Relaxed structures: C2/c BiVO4(010) on P-31m SrSb2O6(10-12)

2 cells of BiVO4(010) on 1 of SrSb2O6(10-12), with [001] along [1-210]; the film is strained by +3.6% and +3.4% in the plane and −2.8% along its normal. The learned potential PET-MAD placed the film on the substrate, for up to three pairs of terminations. DFT then relaxed up to 6 Å on each side of the interface, with the rest of the substrate held and the rest of the film rigid, and the same atoms of each slab alone.

The interface (16 Bi, 112 O, 16 Sb, 8 Sr and 16 V atoms), relaxed in r2SCAN+rVV10:
168
Lattice="5.2861 0 0 0 10.603 0 0 0 56" pbc="T T F"
O 2.019 6.416 7.517
O 3.182 9.715 7.525
Sb 2.913 7.898 8.189
O 1.011 0.944 8.326
Sr 2.601 4.292 8.644
O 3.613 1.902 8.889
O 4.485 7.19 8.856
Sb 2.609 0.16 9.161
O 1.994 8.863 9.632
O 0.602 3.425 9.787
Sb 5.278 1.492 9.927
O 4.269 10.4 10.221
O 1.643 0.798 10.826
O 3.609 4.824 10.755
Sr 5.269 8.167 10.884
O 1.004 5.806 11.29
Sb 5.278 4.102 11.578
O 4.623 2.235 11.692
O 3.295 7.29 12.194
Sb 2.633 5.421 12.382
O 1.636 3.708 12.64
Sr 2.643 1.441 13.139
O 0.996 8.791 13.054
O 4.29 4.694 13.225
O 3.639 9.764 13.622
Sb 2.643 8.06 13.909
O 1.992 6.184 14.096
O 0.651 0.651 14.492
Sb 0 9.378 14.679
O 4.29 7.674 14.966
O 3.639 2.141 15.362
Sr 0 5.394 15.448
O 1.647 8.647 15.534
O 0.996 3.114 15.931
Sb 0 1.41 16.218
O 4.636 10.137 16.404
O 3.294 4.604 16.801
Sb 2.643 2.728 16.988
O 1.647 1.024 17.275
O 0.996 6.094 17.671
O 4.29 1.997 17.843
Sr 2.643 9.347 17.757
O 3.639 7.067 18.239
Sb 2.643 5.363 18.527
O 1.992 3.487 18.713
O 0.651 8.557 19.11
Sb 0 6.681 19.296
O 4.29 4.977 19.584
O 3.639 10.047 19.98
Sr 0 2.697 20.066
O 1.64 5.941 20.141
O 1.003 0.42 20.542
Sb 0.006 9.317 20.831
O 4.646 7.443 21.022
O 3.274 1.925 21.44
Sb 2.65 0.045 21.598
O 1.641 8.952 21.916
O 1.03 3.437 22.311
Sr 2.622 6.622 22.371
O 4.31 9.944 22.443
O 3.664 4.367 22.916
Sb 2.65 2.671 23.197
O 2.028 0.766 23.352
O 0.706 5.847 23.839
Sb 0.026 3.965 23.953
O 4.324 2.239 24.167
O 3.603 7.429 24.361
Sr 0.076 0.01 24.582
O 1.596 3.148 24.817
Sb 4.997 6.696 25.322
O 4.553 4.739 25.667
O 0.568 8.382 25.796
O 1.487 5.948 26.62
O 1.279 0.26 26.869
O 3.74 1.797 27.012
O 4.039 7.002 27.133
Bi 4.874 3.522 27.791
V 2.546 6.363 27.804
V 2.416 1.065 27.865
Bi 0.081 8.948 27.851
O 3.108 4.89 28.587
O 1.772 7.722 28.624
O 1.6 2.355 28.688
O 3.107 10.434 28.833
O 0.496 5.193 29.681
O 4.314 2.445 29.761
O 4.385 7.684 29.791
O 0.478 10.511 29.787
Bi 2.404 3.754 30.647
V 5.052 1.138 30.67
V 5.087 6.384 30.677
Bi 2.553 9.088 30.693
O 3.741 5.628 31.52
O 3.746 0.351 31.563
O 1.066 1.848 31.58
O 1.101 7.099 31.585
O 3.748 3.017 32.504
O 1.121 4.48 32.512
O 3.748 8.318 32.504
O 1.121 9.782 32.512
Bi 2.426 1.098 33.38
V 5.078 3.747 33.406
Bi 2.426 6.4 33.38
V 5.078 9.049 33.406
O 0.494 2.49 34.324
O 4.372 4.989 34.335
O 0.494 7.792 34.324
O 4.372 10.29 34.335
O 3.131 2.507 35.359
O 1.72 5 35.362
O 3.131 7.809 35.359
O 1.72 10.302 35.362
Bi 5.088 1.089 36.309
V 2.433 3.752 36.286
Bi 5.088 6.39 36.309
V 2.433 9.053 36.286
O 1.109 3.018 37.185
O 3.769 4.481 37.182
O 1.109 8.319 37.185
O 3.769 9.782 37.182
O 1.105 0.366 38.123
O 3.764 1.829 38.131
O 1.105 5.667 38.123
O 3.764 7.131 38.131
V 2.435 1.097 39.025
Bi 5.069 3.749 38.999
V 2.435 6.398 39.025
Bi 5.069 9.051 38.999
O 3.137 5.141 39.943
O 3.137 10.442 39.943
O 1.729 2.338 39.954
O 1.729 7.64 39.954
O 4.363 2.35 40.981
O 0.488 5.158 40.978
O 4.363 7.651 40.981
O 0.488 10.46 40.978
V 5.076 1.101 41.905
Bi 2.444 3.739 41.928
V 5.076 6.402 41.905
Bi 2.444 9.041 41.928
O 3.752 0.367 42.804
O 1.126 1.83 42.801
O 3.752 5.669 42.804
O 1.126 7.131 42.801
O 3.815 3.042 43.798
O 1.064 4.443 43.76
O 3.815 8.344 43.798
O 1.064 9.744 43.76
Bi 2.413 1.098 44.725
V 5.104 3.732 44.698
Bi 2.413 6.4 44.725
V 5.104 9.033 44.698
O 0.539 2.44 45.584
O 4.309 5.072 45.579
O 0.539 7.742 45.584
O 4.309 10.373 45.579
O 1.567 5.019 46.494
O 1.567 10.32 46.494
O 3.247 2.303 46.604
O 3.247 7.605 46.604
Bi 4.981 0.911 47.342
Bi 4.981 6.213 47.342
V 2.474 3.753 47.407
V 2.474 9.055 47.407
O 3.696 4.622 48.24
O 3.696 9.923 48.24
O 1.425 3.16 48.474
O 1.425 8.461 48.474

The slab of P-31m SrSb2O6(10-12) alone (48 O, 16 Sb and 8 Sr atoms), relaxed in r2SCAN+rVV10:
72
Lattice="5.2861 0 0 0 10.603 0 0 0 32" pbc="T T F"
O 2.019 6.416 6.913
O 3.182 9.715 6.921
Sb 2.913 7.898 7.585
O 1.011 0.944 7.722
Sr 2.601 4.292 8.04
O 3.613 1.902 8.285
O 4.485 7.19 8.252
Sb 2.609 0.16 8.556
O 1.994 8.863 9.028
O 0.602 3.425 9.183
Sb 5.278 1.492 9.323
O 4.269 10.4 9.617
O 1.643 0.798 10.222
O 3.609 4.824 10.151
Sr 5.269 8.167 10.28
O 1.004 5.806 10.686
Sb 5.278 4.102 10.974
O 4.623 2.235 11.088
O 3.295 7.29 11.59
Sb 2.633 5.421 11.777
O 1.636 3.708 12.036
O 0.996 8.791 12.45
Sr 2.643 1.441 12.535
O 4.29 4.694 12.621
O 3.639 9.764 13.018
Sb 2.643 8.06 13.305
O 1.992 6.184 13.492
O 0.651 0.651 13.888
Sb 0 9.378 14.075
O 4.29 7.674 14.362
O 3.639 2.141 14.758
Sr 0 5.394 14.844
O 1.647 8.647 14.93
O 0.996 3.114 15.327
Sb 0 1.41 15.614
O 4.636 10.137 15.8
O 3.294 4.604 16.197
Sb 2.643 2.728 16.383
O 1.647 1.024 16.671
O 0.996 6.094 17.067
O 4.29 1.997 17.239
Sr 2.643 9.347 17.153
O 3.639 7.067 17.635
Sb 2.643 5.363 17.923
O 1.992 3.487 18.109
O 0.651 8.557 18.506
Sb 0 6.681 18.692
O 4.29 4.977 18.979
O 3.639 10.047 19.376
Sr 0 2.697 19.462
O 1.634 5.931 19.531
O 1.008 0.422 19.95
Sb 0.009 9.32 20.216
O 4.642 7.449 20.404
O 3.298 1.897 20.9
Sb 2.647 0.033 21.018
O 1.636 8.935 21.306
Sr 2.66 6.567 21.7
O 1.005 3.338 21.763
O 4.316 9.919 21.837
O 3.661 4.328 22.368
Sb 2.651 2.639 22.662
O 2.035 0.712 22.804
O 0.653 5.863 22.957
Sb 0.035 3.964 23.419
O 4.315 2.231 23.701
O 3.481 7.557 23.716
Sr 0.03 10.416 23.964
O 1.632 3.193 24.256
Sb 5.025 6.821 24.405
O 4.746 5.005 25.058
O 0.643 8.279 25.099

The strained slab of C2/c BiVO4(010) alone (16 Bi, 64 O and 16 V atoms), relaxed in r2SCAN+rVV10:
96
Lattice="5.2861 0 0 0 10.603 0 0 0 35.84" pbc="T T F"
O 1.429 0.542 7.11
O 1.428 5.842 7.111
O 3.709 1.998 7.339
O 3.707 7.3 7.338
V 2.489 1.127 8.17
Bi 4.994 3.581 8.231
V 2.488 6.428 8.17
Bi 4.992 8.882 8.231
O 3.264 4.969 8.964
O 3.263 10.27 8.963
O 1.587 2.392 9.092
O 1.586 7.693 9.094
O 4.331 2.459 9.996
O 0.552 5.123 9.986
O 4.331 7.761 9.996
O 0.551 10.425 9.985
Bi 2.44 3.767 10.848
Bi 2.439 9.069 10.848
V 5.121 1.108 10.874
V 5.121 6.41 10.874
O 3.831 0.422 11.765
O 1.083 1.814 11.818
O 3.831 5.724 11.765
O 1.082 7.115 11.818
O 3.758 3.041 12.768
O 1.131 4.504 12.776
O 3.758 8.342 12.768
O 1.131 9.806 12.776
Bi 2.436 1.122 13.644
Bi 2.436 6.424 13.644
V 5.088 3.771 13.67
V 5.088 9.073 13.67
O 0.504 2.514 14.588
O 4.382 5.013 14.599
O 0.504 7.816 14.588
O 4.382 10.314 14.599
O 3.141 2.531 15.623
O 1.73 5.024 15.626
O 3.141 7.833 15.623
O 1.73 10.326 15.626
Bi 5.097 1.113 16.573
V 2.443 3.776 16.55
Bi 5.097 6.414 16.573
V 2.443 9.077 16.55
O 1.119 3.042 17.449
O 3.779 4.505 17.446
O 1.119 8.343 17.449
O 3.779 9.806 17.446
O 1.115 0.39 18.387
O 3.774 1.853 18.395
O 1.115 5.691 18.387
O 3.774 7.155 18.395
V 2.445 1.121 19.289
Bi 5.079 3.773 19.263
V 2.445 6.422 19.289
Bi 5.079 9.075 19.263
O 1.739 2.362 20.218
O 3.147 5.165 20.207
O 1.739 7.664 20.218
O 3.147 10.466 20.207
O 4.373 2.374 21.245
O 0.498 5.182 21.242
O 4.373 7.675 21.245
O 0.498 10.484 21.242
V 5.086 1.125 22.169
Bi 2.454 3.763 22.192
V 5.086 6.427 22.169
Bi 2.454 9.065 22.192
O 3.762 0.391 23.068
O 1.136 1.854 23.065
O 3.762 5.693 23.068
O 1.136 7.155 23.065
O 1.074 4.467 24.024
O 1.074 9.768 24.024
O 3.825 3.067 24.062
O 3.825 8.368 24.062
Bi 2.423 1.122 24.989
V 5.114 3.756 24.962
Bi 2.423 6.424 24.989
V 5.114 9.057 24.962
O 0.549 2.464 25.848
O 4.319 5.096 25.843
O 0.549 7.766 25.848
O 4.319 10.397 25.843
O 1.576 5.043 26.758
O 1.576 10.345 26.758
O 3.257 2.327 26.868
O 3.257 7.629 26.868
Bi 4.991 0.935 27.606
Bi 4.991 6.237 27.606
V 2.484 3.777 27.671
V 2.484 9.079 27.671
O 3.706 4.646 28.505
O 3.706 9.947 28.505
O 1.435 3.184 28.738
O 1.435 8.485 28.738

The interface (16 Bi, 112 O, 16 Sb, 8 Sr and 16 V atoms), relaxed in r2SCAN+rVV10:
168
Lattice="5.2861 0 0 0 10.603 0 0 0 56" pbc="T T F"
O 2.019 6.416 7.598
O 3.182 9.715 7.606
Sb 2.913 7.898 8.27
O 1.011 0.944 8.406
Sr 2.601 4.292 8.724
O 4.485 7.19 8.937
O 3.613 1.902 8.97
Sb 2.609 0.16 9.241
O 1.994 8.863 9.712
O 0.602 3.425 9.868
Sb 5.278 1.492 10.007
O 4.269 10.4 10.302
O 3.609 4.824 10.835
O 1.643 0.798 10.906
Sr 5.269 8.167 10.965
O 1.004 5.806 11.37
Sb 5.278 4.102 11.658
O 4.623 2.235 11.772
O 3.295 7.29 12.275
Sb 2.633 5.421 12.462
O 1.636 3.708 12.721
O 0.996 8.791 13.134
Sr 2.643 1.441 13.22
O 4.29 4.694 13.306
O 3.639 9.764 13.702
Sb 2.643 8.06 13.989
O 1.992 6.184 14.176
O 0.651 0.651 14.572
Sb 0 9.378 14.759
O 4.29 7.674 15.046
O 3.639 2.141 15.443
Sr 0 5.394 15.529
O 1.647 8.647 15.615
O 0.996 3.114 16.011
Sb 0 1.41 16.298
O 4.636 10.137 16.485
O 3.294 4.604 16.881
Sb 2.643 2.728 17.068
O 1.647 1.024 17.355
O 0.996 6.094 17.752
Sr 2.643 9.347 17.837
O 4.29 1.997 17.923
O 3.639 7.067 18.32
Sb 2.643 5.363 18.607
O 1.992 3.487 18.794
O 0.651 8.557 19.19
Sb 0 6.681 19.377
O 4.29 4.977 19.664
Sr 0 2.697 20.146
O 3.639 10.047 20.06
O 1.65 5.952 20.231
O 1.001 0.422 20.62
Sb 0.001 9.321 20.898
O 4.649 7.443 21.095
O 3.28 1.915 21.564
Sb 2.635 0.043 21.69
O 1.628 8.939 21.988
O 1.002 3.341 22.46
Sr 2.725 6.657 22.473
O 4.287 9.916 22.495
O 3.668 4.337 23.048
Sb 2.642 2.625 23.336
O 2.006 0.727 23.465
O 0.863 5.751 23.873
Sb 0.014 3.907 24.095
O 4.292 2.203 24.35
O 3.91 7.679 24.403
Sr 5.223 10.319 24.669
O 1.615 3.164 24.979
Sb 0.029 6.851 25.255
O 1.277 8.305 25.556
O 4.555 4.951 25.666
O 4.047 9.281 26.829
O 0.278 0.77 26.889
O 0.317 6.508 27.15
O 4.171 3.18 27.309
V 4.793 4.687 27.626
Bi 2.074 7.805 27.627
Bi 2.117 2.253 27.934
V 4.814 10.29 27.906
O 1 4.228 28.464
O 3.64 5.44 28.62
O 0.957 9.391 28.594
O 3.439 0.466 28.748
O 0.669 1.465 29.55
O 3.698 8.407 29.642
O 1.002 6.894 29.711
O 3.257 2.905 29.786
Bi 2.263 5.005 30.436
V 4.688 2.165 30.537
V 4.916 7.563 30.552
Bi 2.277 10.125 30.578
O 0.137 3.411 31.383
O 4.123 6.241 31.358
O 4.088 0.832 31.476
O 0.283 8.797 31.538
O 1.482 0.984 32.474
O 2.893 3.477 32.477
O 1.482 6.285 32.474
O 2.893 8.778 32.477
V 2.18 2.228 33.401
Bi 4.812 4.866 33.424
V 2.18 7.53 33.401
Bi 4.812 10.168 33.424
O 3.504 1.494 34.3
O 0.844 2.957 34.297
O 3.504 6.796 34.3
O 0.844 8.258 34.297
O 0.849 0.306 35.246
O 3.508 4.144 35.238
O 0.849 5.607 35.246
O 3.508 9.445 35.238
Bi 4.83 2.225 36.114
V 2.179 4.874 36.141
Bi 4.83 7.527 36.114
V 2.179 10.176 36.141
O 2.884 0.814 37.069
O 1.476 3.617 37.058
O 2.884 6.116 37.069
O 1.476 8.919 37.058
O 0.25 0.826 38.096
O 4.125 3.635 38.093
O 0.25 6.127 38.096
O 4.125 8.936 38.093
Bi 2.169 2.216 39.043
V 4.823 4.879 39.02
Bi 2.169 7.517 39.043
V 4.823 10.18 39.02
O 3.487 0.306 39.916
O 0.861 4.145 39.919
O 3.487 5.608 39.916
O 0.861 9.446 39.919
O 0.865 1.493 40.857
O 3.492 2.956 40.865
O 0.865 6.794 40.857
O 3.492 8.258 40.865
Bi 2.187 4.876 41.733
Bi 2.187 10.178 41.733
V 4.822 2.224 41.76
V 4.822 7.525 41.76
O 4.119 0.967 42.677
O 0.241 3.465 42.688
O 4.119 6.268 42.677
O 0.241 8.767 42.688
O 1.511 0.969 43.717
O 1.511 6.271 43.717
O 2.861 3.46 43.761
O 2.861 8.761 43.761
V 2.189 2.197 44.658
Bi 4.809 4.902 44.711
V 2.189 7.499 44.658
Bi 4.809 10.204 44.711
O 3.507 1.444 45.549
O 0.83 3.017 45.529
O 3.507 6.746 45.549
O 0.83 8.319 45.529
O 0.872 0.447 46.415
O 0.872 5.748 46.415
O 3.617 4.059 46.525
O 3.617 9.36 46.525
Bi 4.969 2.316 47.262
V 2.157 4.845 47.329
Bi 4.969 7.617 47.262
V 2.157 10.146 47.329
O 1.314 3.636 48.173
O 1.314 8.937 48.173
O 2.749 0.604 48.387
O 2.749 5.906 48.387

The strained slab of C2/c BiVO4(010) alone (16 Bi, 64 O and 16 V atoms), relaxed in r2SCAN+rVV10:
96
Lattice="5.2861 0 0 0 10.603 0 0 0 35.84" pbc="T T F"
O 0.113 0.615 7.129
O 0.116 5.919 7.13
O 3.962 3.644 7.329
O 3.96 8.943 7.328
Bi 2.328 2.319 8.239
V 4.804 4.848 8.174
Bi 2.326 7.618 8.24
V 4.802 10.147 8.173
O 0.981 4.06 8.977
O 0.979 9.36 8.977
O 3.514 0.449 9.088
O 3.515 5.752 9.089
O 0.877 1.452 9.949
O 0.877 6.753 9.949
O 3.475 3.017 9.966
O 3.473 8.318 9.967
V 4.84 2.204 10.836
Bi 2.173 4.906 10.786
V 4.838 7.504 10.836
Bi 2.172 10.207 10.784
O 0.219 3.467 11.736
O 0.217 8.767 11.736
O 4.164 0.977 11.78
O 4.163 6.278 11.78
O 1.484 0.989 12.811
O 2.895 3.481 12.815
O 1.484 6.29 12.811
O 2.895 8.783 12.815
V 2.181 2.233 13.738
V 2.181 7.534 13.738
Bi 4.814 4.871 13.761
Bi 4.814 10.173 13.761
O 3.506 1.499 14.637
O 0.845 2.962 14.634
O 3.506 6.8 14.637
O 0.845 8.263 14.634
O 0.851 0.31 15.583
O 3.51 4.148 15.575
O 0.851 5.612 15.583
O 3.51 9.45 15.575
Bi 4.832 2.23 16.451
V 2.18 4.879 16.478
Bi 4.832 7.532 16.451
V 2.18 10.181 16.478
O 2.886 0.819 17.407
O 1.478 3.622 17.395
O 2.886 6.121 17.407
O 1.478 8.924 17.395
O 0.252 0.831 18.434
O 4.127 3.639 18.43
O 0.252 6.132 18.434
O 4.127 8.941 18.43
Bi 2.171 2.22 19.38
V 4.824 4.883 19.357
Bi 2.171 7.522 19.38
V 4.824 10.185 19.357
O 3.489 0.311 20.253
O 0.863 4.15 20.256
O 3.489 5.612 20.253
O 0.863 9.451 20.256
O 0.866 1.498 21.194
O 3.494 2.961 21.202
O 0.866 6.799 21.194
O 3.494 8.263 21.202
V 4.823 2.228 22.097
Bi 2.189 4.881 22.07
V 4.823 7.53 22.097
Bi 2.189 10.182 22.07
O 4.121 0.971 23.014
O 0.243 3.47 23.026
O 4.121 6.273 23.014
O 0.243 8.771 23.026
O 1.512 0.974 24.054
O 2.863 3.464 24.098
O 1.512 6.275 24.054
O 2.863 8.766 24.098
V 2.191 2.202 24.996
Bi 4.811 4.907 25.048
V 2.191 7.503 24.996
Bi 4.811 10.209 25.048
O 3.508 1.449 25.886
O 0.832 3.022 25.866
O 3.508 6.75 25.886
O 0.832 8.324 25.866
O 0.873 0.451 26.752
O 0.873 5.753 26.752
O 3.619 4.064 26.862
O 3.619 9.365 26.862
Bi 4.971 2.321 27.6
Bi 4.971 7.622 27.6
V 2.159 4.85 27.667
V 2.159 10.151 27.667
O 1.316 3.64 28.511
O 1.316 8.942 28.511
O 2.751 0.609 28.724
O 2.751 5.91 28.724
